Relaxed structures: P41212 TeO2(101) on R-3m SrNiF6(11-20)

2 cells of TeO2(101) on 3 of SrNiF6(11-20), with [010] along [1-10-1]; the film is strained by −2.6% and −3.6% in the plane and +2.9% along its normal. The learned potential PET-MAD placed the film on the substrate, for up to three pairs of terminations. DFT then relaxed up to 6 Å on each side of the interface, with the rest of the substrate held and the rest of the film rigid, and the same atoms of each slab alone.

The interface (108 F, 18 Ni, 80 O, 18 Sr and 40 Te atoms), relaxed in r2SCAN+rVV10:
264
Lattice="4.623 0 0 0.1812 17.4173 0 0 0 56" pbc="T T F"
F 3.387 0.705 7.135
F 1.907 6.511 7.135
F 0.426 12.316 7.135
F 4.346 5.128 7.152
F 2.866 10.934 7.152
F 1.385 16.74 7.152
Ni 2.309 0.008 8.338
F 1.494 1.595 8.334
F 1.644 4.227 8.308
Ni 0.829 5.814 8.338
F 4.637 7.401 8.334
F 0.164 10.033 8.308
Ni 3.971 11.62 8.338
F 3.156 13.207 8.334
F 3.306 15.839 8.308
Sr 3.879 2.912 8.542
Sr 2.398 8.718 8.542
Sr 0.918 14.524 8.542
F 3.421 0.639 9.604
F 4.366 5.171 9.619
F 1.94 6.445 9.604
F 2.885 10.976 9.619
F 0.46 12.251 9.604
F 1.405 16.782 9.619
F 2.68 3.526 10.749
F 1.2 9.331 10.749
F 4.342 15.137 10.749
F 0.445 2.3 10.758
F 3.587 8.105 10.758
F 2.107 13.911 10.758
Sr 4.617 0.003 11.947
Sr 3.137 5.809 11.947
Sr 1.656 11.615 11.947
F 2.317 1.299 11.972
Ni 1.569 2.907 11.989
F 0.824 4.515 11.986
F 0.836 7.105 11.972
Ni 4.712 8.713 11.989
F 3.966 10.321 11.986
F 3.979 12.911 11.972
Ni 3.231 14.518 11.989
F 2.485 16.127 11.986
F 0.437 2.296 13.209
F 2.705 3.51 13.209
F 3.579 8.102 13.209
F 1.225 9.315 13.209
F 2.099 13.908 13.209
F 4.367 15.121 13.209
F 3.445 0.607 14.275
F 4.32 5.199 14.275
F 1.965 6.412 14.275
F 2.839 11.005 14.275
F 0.484 12.218 14.275
F 1.359 16.811 14.275
Ni 2.312 0 15.503
F 1.576 1.619 15.503
Sr 3.883 2.903 15.503
F 1.566 4.187 15.503
Ni 0.831 5.806 15.503
F 0.096 7.424 15.503
Sr 2.402 8.709 15.503
F 4.709 9.993 15.503
Ni 3.973 11.612 15.503
F 3.238 13.23 15.503
Sr 0.921 14.514 15.503
F 3.228 15.799 15.503
F 3.445 0.607 16.73
F 4.32 5.199 16.73
F 1.965 6.412 16.73
F 2.839 11.005 16.73
F 0.484 12.218 16.73
F 1.359 16.811 16.73
F 0.437 2.296 17.796
F 2.705 3.51 17.796
F 3.579 8.102 17.796
F 1.225 9.315 17.796
F 2.099 13.908 17.796
F 4.367 15.121 17.796
Sr 0 0 19.024
F 2.307 1.284 19.024
Ni 1.571 2.903 19.024
F 0.836 4.521 19.024
Sr 3.142 5.806 19.024
F 0.826 7.09 19.024
Ni 0.091 8.709 19.024
F 3.978 10.327 19.024
Sr 1.662 11.612 19.024
F 3.968 12.896 19.024
Ni 3.233 14.514 19.024
F 2.498 16.133 19.024
F 0.437 2.296 20.251
F 2.705 3.51 20.251
F 3.579 8.102 20.251
F 1.225 9.315 20.251
F 2.099 13.908 20.251
F 4.367 15.121 20.251
F 3.445 0.607 21.317
F 4.32 5.199 21.317
F 1.965 6.412 21.317
F 2.839 11.005 21.317
F 0.484 12.218 21.317
F 1.359 16.811 21.317
Ni 2.307 0.008 22.535
F 1.567 1.619 22.524
Sr 3.885 2.907 22.547
F 1.579 4.191 22.54
Ni 0.837 5.803 22.538
Sr 2.406 8.706 22.541
F 4.716 9.998 22.517
Ni 3.975 11.609 22.532
F 3.232 13.219 22.544
F 0.093 7.417 22.57
Sr 0.916 14.525 22.583
F 3.232 15.813 22.563
F 3.423 0.639 23.767
F 4.344 5.185 23.774
F 1.975 6.41 23.763
F 2.865 10.977 23.78
F 0.476 12.228 23.764
F 1.364 16.827 23.771
F 1.089 9.375 24.823
F 0.507 2.287 24.867
F 2.727 3.529 24.913
F 2.154 13.903 24.853
F 3.526 8.084 24.98
F 4.367 15.208 24.977
Sr 4.591 0.067 25.942
Sr 3.157 5.755 25.94
Sr 1.65 11.665 25.91
F 0.918 7.112 26.105
Ni 0.102 8.709 26.145
F 2.378 1.306 26.193
Ni 1.587 2.905 26.154
F 0.8 4.509 26.165
F 4.043 12.942 26.197
Ni 3.218 14.538 26.18
F 2.392 16.135 26.228
F 3.91 10.299 26.272
F 1.329 9.38 27.233
F 0.472 2.226 27.32
F 2.089 13.824 27.32
F 2.659 3.55 27.395
F 3.719 7.942 27.447
F 4.29 15.265 27.489
O 4.331 0.396 29.193
Te 0.724 7.655 29.53
Te 0.757 16.048 29.472
O 1.354 5.51 29.593
O 4.701 9.493 29.6
O 4.438 3.188 29.808
O 1.406 14.111 29.765
O 4.209 12.114 29.946
Te 3.193 1.827 30.139
Te 3.197 10.563 30.29
O 3.834 6.963 30.41
O 3.894 15.453 30.467
Te 0.749 4.513 31.047
O 1.644 16.788 31.079
O 1.598 8.162 31.207
O 2.03 3.146 31.342
Te 0.666 13.223 31.256
O 1.844 11.776 31.477
O 3.737 1.189 31.85
O 3.676 10.031 32.057
O 2.284 5.565 32.222
Te 2.933 7.306 32.311
O 2.306 14.254 32.316
Te 2.958 16.003 32.272
Te 0.526 1.547 33.468
Te 0.613 10.266 33.471
O 4.598 3.339 33.583
O 1.396 7.679 33.71
O 4.723 12.073 33.656
O 1.448 16.43 33.699
O 4.048 5.906 34.224
O 4.13 14.63 34.233
Te 2.995 4.351 34.503
Te 3.085 13.061 34.511
O 3.9 0.694 34.614
O 3.99 9.403 34.614
O 1.596 2.058 35.278
O 1.687 10.767 35.278
Te 0.724 7.103 35.379
Te 0.815 15.812 35.379
O 1.704 5.508 35.672
O 1.795 14.217 35.672
O 3.65 3.76 36.204
O 2.382 8.038 36.233
O 3.74 12.469 36.204
O 2.473 16.747 36.233
Te 2.817 1.157 36.408
Te 2.907 9.865 36.408
Te 0.544 4.037 37.642
Te 0.634 12.746 37.642
O 1.292 1.414 37.84
O 4.659 5.872 37.789
O 1.382 10.123 37.84
O 4.75 14.58 37.789
O 4.035 8.407 38.411
O 4.126 17.116 38.411
Te 3.037 6.819 38.68
Te 3.128 15.528 38.68
O 3.925 3.16 38.775
O 4.016 11.868 38.775
O 1.622 4.523 39.439
O 1.712 13.232 39.439
Te 0.659 0.86 39.54
Te 0.75 9.568 39.54
O 1.73 7.973 39.834
O 1.82 16.682 39.834
O 2.317 1.795 40.395
O 3.675 6.226 40.365
O 2.408 10.503 40.395
O 3.766 14.934 40.365
Te 2.842 3.622 40.57
Te 2.933 12.331 40.57
Te 0.569 6.503 41.804
Te 0.66 15.211 41.804
O 1.317 3.88 42.001
O 4.685 8.337 41.951
O 1.408 12.588 42.001
O 4.775 17.046 41.951
O 3.97 2.164 42.573
O 4.061 10.873 42.573
Te 2.972 0.576 42.841
Te 3.063 9.284 42.841
O 3.951 5.625 42.937
O 4.042 14.334 42.937
O 1.647 6.989 43.6
O 1.738 15.697 43.6
Te 0.685 3.325 43.702
Te 0.775 12.034 43.702
O 1.698 1.744 44.029
O 1.789 10.453 44.029
O 3.722 8.634 44.503
O 3.813 17.343 44.503
O 2.338 4.312 44.551
O 2.429 13.021 44.551
Te 2.89 6.109 44.746
Te 2.98 14.817 44.746
Te 0.506 0.366 45.922
O 4.453 2.106 45.926
Te 0.597 9.075 45.922
O 4.544 10.814 45.926
O 1.394 6.403 46.269
O 1.485 15.111 46.269
O 4.219 4.548 46.808
O 4.31 13.257 46.808
Te 2.929 3.184 47.073
O 3.86 8.258 47.081
Te 3.02 11.892 47.073
O 3.951 16.967 47.081
O 1.409 0.873 47.788
O 1.499 9.582 47.788
Te 0.835 5.86 48.017
Te 0.926 14.569 48.017
O 1.979 4.414 48.419
O 2.07 13.123 48.419
O 3.585 2.198 48.542
O 3.676 10.907 48.542
Te 2.909 0.19 48.724
Te 2.999 8.898 48.724
O 2.172 7.113 48.871
O 2.263 15.822 48.871

The strained slab of P41212 TeO2(101) alone (80 O and 40 Te atoms), relaxed in r2SCAN+rVV10:
120
Lattice="4.623 0 0 0.1812 17.4173 0 0 0 33.6" pbc="T T F"
O 4.478 0.624 7.055
O 4.569 9.333 7.056
Te 0.696 7.526 7.206
Te 0.785 16.235 7.206
O 1.338 5.496 7.38
O 1.429 14.206 7.379
O 4.295 3.314 7.558
O 4.386 12.022 7.557
Te 3.149 1.866 7.92
Te 3.24 10.574 7.92
O 3.808 6.889 8.123
O 3.897 15.599 8.123
O 1.575 8.157 8.829
O 1.665 16.866 8.828
Te 0.663 4.54 8.852
Te 0.754 13.249 8.852
O 1.903 3.149 9.138
O 1.993 11.858 9.136
O 3.681 1.277 9.649
O 3.773 9.985 9.648
O 2.24 5.595 9.973
Te 2.897 7.332 10.002
O 2.331 14.305 9.972
Te 2.988 16.043 10.002
Te 0.535 1.6 11.176
Te 0.626 10.309 11.176
O 4.615 3.395 11.315
O 4.705 12.104 11.315
O 1.384 7.748 11.402
O 1.474 16.457 11.402
O 4.045 5.963 11.923
O 4.136 14.671 11.923
Te 2.999 4.395 12.207
Te 3.089 13.104 12.207
O 3.905 0.743 12.316
O 3.995 9.451 12.316
O 1.601 2.106 12.979
O 1.692 10.815 12.979
Te 0.729 7.152 13.081
Te 0.819 15.86 13.081
O 1.709 5.556 13.374
O 1.8 14.265 13.374
O 3.654 3.809 13.906
O 2.387 8.086 13.935
O 3.745 12.518 13.906
O 2.478 16.795 13.935
Te 2.822 1.205 14.11
Te 2.912 9.914 14.11
Te 0.549 4.086 15.344
Te 0.639 12.795 15.344
O 1.296 1.463 15.542
O 4.664 5.92 15.491
O 1.387 10.171 15.542
O 4.755 14.629 15.491
O 4.04 8.456 16.113
O 4.131 17.164 16.113
Te 3.042 6.867 16.382
Te 3.133 15.576 16.382
O 3.93 3.208 16.477
O 4.021 11.917 16.477
O 1.627 4.572 17.141
O 1.717 13.28 17.141
Te 0.664 0.908 17.242
Te 0.754 9.617 17.242
O 1.735 8.022 17.536
O 1.825 16.731 17.536
O 2.322 1.843 18.097
O 3.68 6.274 18.067
O 2.413 10.552 18.097
O 3.771 14.983 18.067
Te 2.847 3.671 18.272
Te 2.938 12.379 18.272
Te 0.574 6.551 19.506
Te 0.665 15.26 19.506
O 1.322 3.928 19.703
O 4.69 8.386 19.653
O 1.413 12.637 19.703
O 4.78 17.094 19.653
O 3.975 2.212 20.275
O 4.066 10.921 20.275
Te 2.977 0.624 20.543
Te 3.068 9.333 20.543
O 3.956 5.674 20.639
O 4.047 14.382 20.639
O 1.652 7.037 21.302
O 1.743 15.746 21.302
Te 0.69 3.374 21.404
Te 0.78 12.082 21.404
O 1.703 1.793 21.731
O 1.794 10.501 21.731
O 3.727 8.682 22.205
O 3.817 17.391 22.205
O 2.343 4.361 22.253
O 2.433 13.069 22.253
Te 2.894 6.157 22.448
Te 2.985 14.866 22.448
Te 0.511 0.415 23.624
O 4.458 2.154 23.628
Te 0.602 9.123 23.624
O 4.549 10.863 23.628
O 1.399 6.451 23.971
O 1.49 15.16 23.971
O 4.224 4.597 24.51
O 4.315 13.306 24.51
Te 2.934 3.232 24.775
O 3.865 8.306 24.783
Te 3.025 11.941 24.775
O 3.955 17.015 24.783
O 1.414 0.921 25.49
O 1.504 9.63 25.49
Te 0.84 5.908 25.719
Te 0.93 14.617 25.719
O 1.984 4.463 26.121
O 2.075 13.171 26.121
O 3.59 2.247 26.244
O 3.68 10.956 26.244
Te 2.914 0.238 26.425
Te 3.004 8.947 26.425
O 2.177 7.162 26.573
O 2.268 15.871 26.573
